Relaxed crystal structures

Pb2CdGeTe4 (R-3m), relaxed in r2SCAN+rVV10:
{"group": "R-3m", "cell": {"a": 4.408, "c": 43.375}, "sites": [["Ge", "3a", 0, 0, 0], ["Cd", "3b", 0, 0, 0.5], ["Pb", "6c", 0, 0, 0.2507], ["Te", "6c", 0, 0, 0.1284], ["Te", "6c", 0, 0, 0.3705]]}

Ca2SnGeTe4 (Cmmm), relaxed in r2SCAN+rVV10:
{"group": "Cmmm", "cell": {"a": 8.84, "b": 12.538, "c": 4.415}, "sites": [["Ge", "2a", 0, 0, 0], ["Sn", "2b", 0.5, 0, 0], ["Ca", "4f", 0.25, 0.25, 0.5], ["Te", "4i", 0, 0.2441, 0], ["Te", "4h", 0.2386, 0, 0.5]]}

Ca2PbGeTe4 (Cmmm), relaxed in r2SCAN+rVV10:
{"group": "Cmmm", "cell": {"a": 8.906, "b": 12.601, "c": 4.435}, "sites": [["Ge", "2a", 0, 0, 0], ["Pb", "2b", 0.5, 0, 0], ["Ca", "4f", 0.25, 0.25, 0.5], ["Te", "4i", 0, 0.2413, 0], ["Te", "4h", 0.233, 0, 0.5]]}

Ca2SnGeTe4 (Imma), relaxed in r2SCAN+rVV10:
{"group": "Imma", "cell": {"a": 8.85, "b": 12.533, "c": 8.89}, "sites": [["Sn", "4a", 0, 0, 0], ["Ca", "4b", 0, 0, 0.5], ["Ge", "4c", 0.25, 0.25, 0.25], ["Ca", "4d", 0.25, 0.25, 0.75], ["Te", "4e", 0, 0.25, 0.0103], ["Te", "4e", 0, 0.25, 0.4886], ["Te", "8g", 0.25, 0.0052, 0.25]]}

Ca2SnGeTe4 (Imma), no spin, relaxed in r2SCAN+rVV10:
{"group": "Imma", "cell": {"a": 8.85, "b": 12.533, "c": 8.89}, "sites": [["Ca", "4a", 0, 0, 0], ["Ca", "4c", 0.25, 0.25, 0.25], ["Sn", "4b", 0, 0, 0.5], ["Ge", "4d", 0.25, 0.25, 0.75], ["Te", "4e", 0, 0.25, 0.5103], ["Te", "4e", 0, 0.25, 0.9886], ["Te", "8g", 0.25, 0.5052, 0.25]]}

Ca2SnGeTe4 (Pm), no spin, relaxed in r2SCAN+rVV10:
{"group": "Pm", "cell": {"a": 8.976, "b": 4.403, "c": 7.688, "beta": 124.6}, "sites": [["Ge", "1a", 0.0415, 0, 0.0276], ["Sn", "1a", 0.533, 0, 0.0172], ["Ca", "1b", 0.4954, 0.5, 0.4902], ["Ca", "1b", -0.0067, 0.5, 0.4893], ["Te", "1a", 0.2367, 0, 0.4718], ["Te", "1a", 0.7456, 0, 0.4903], ["Te", "1b", 0.2302, 0.5, -0.0072], ["Te", "1b", 0.7509, 0.5, -0.0085]]}

Ca2SnGeTe4 (Pm), relaxed in r2SCAN+rVV10:
{"group": "Pm", "cell": {"a": 8.976, "b": 4.403, "c": 7.687, "beta": 124.59}, "sites": [["Ge", "1a", 0.0415, 0, 0.0276], ["Sn", "1a", 0.5328, 0, 0.0167], ["Ca", "1b", 0.495, 0.5, 0.4897], ["Ca", "1b", -0.0073, 0.5, 0.4887], ["Te", "1a", 0.2365, 0, 0.4718], ["Te", "1a", 0.7452, 0, 0.49], ["Te", "1b", 0.2298, 0.5, -0.0077], ["Te", "1b", 0.7506, 0.5, -0.0091]]}

Ca2SnGeTe4 (Cm), relaxed in r2SCAN+rVV10:
{"group": "Cm", "cell": {"a": 8.966, "b": 8.861, "c": 6.334, "beta": 89.02}, "sites": [["Ge", "2a", 0.047, 0, 0.048], ["Sn", "2a", 0.5214, 0, 0.0244], ["Ca", "4b", 0.2602, 0.2496, 0.5081], ["Te", "4b", 0.2527, 0.2412, 0.0106], ["Te", "2a", 0.012, 0, 0.4892], ["Te", "2a", 0.511, 0, 0.509]]}

Ca2SnGeTe4 (Cm), relaxed in r2SCAN:
{"group": "Cm", "cell": {"a": 9.042, "b": 8.912, "c": 6.384, "beta": 88.9}, "sites": [["Ge", "2a", 0.049, 0, 0.05], ["Sn", "2a", 0.5236, 0, 0.0301], ["Ca", "4b", 0.2608, 0.2494, 0.5083], ["Te", "4b", 0.2518, 0.24, 0.0115], ["Te", "2a", 0.0129, 0, 0.4872], ["Te", "2a", 0.512, 0, 0.5075]]}

Ca2PbGeTe4 (Cm), relaxed in r2SCAN+rVV10:
{"group": "Cm", "cell": {"a": 9.023, "b": 8.965, "c": 6.375, "beta": 89.15}, "sites": [["Ge", "2a", 0.049, 0, 0.05], ["Pb", "2a", 0.522, 0, 0.0162], ["Ca", "4b", 0.2623, 0.2486, 0.5102], ["Te", "4b", 0.2533, 0.2364, 0.0129], ["Te", "2a", 0.0135, 0, 0.4886], ["Te", "2a", 0.5139, 0, 0.5132]]}

Ca2PbGeTe4 (Pm), relaxed in r2SCAN+rVV10:
{"group": "Pm", "cell": {"a": 8.965, "b": 4.431, "c": 7.724, "beta": 124.87}, "sites": [["Ge", "1a", 0.033, 0, 0.022], ["Pb", "1a", 0.5268, 0, 0.0119], ["Ca", "1b", 0.4995, 0.5, 0.4916], ["Ca", "1b", -0.005, 0.5, 0.4892], ["Te", "1a", 0.2382, 0, 0.4708], ["Te", "1a", 0.7532, 0, 0.5013], ["Te", "1b", 0.2298, 0.5, -0.0073], ["Te", "1b", 0.7628, 0.5, -0.0085]]}
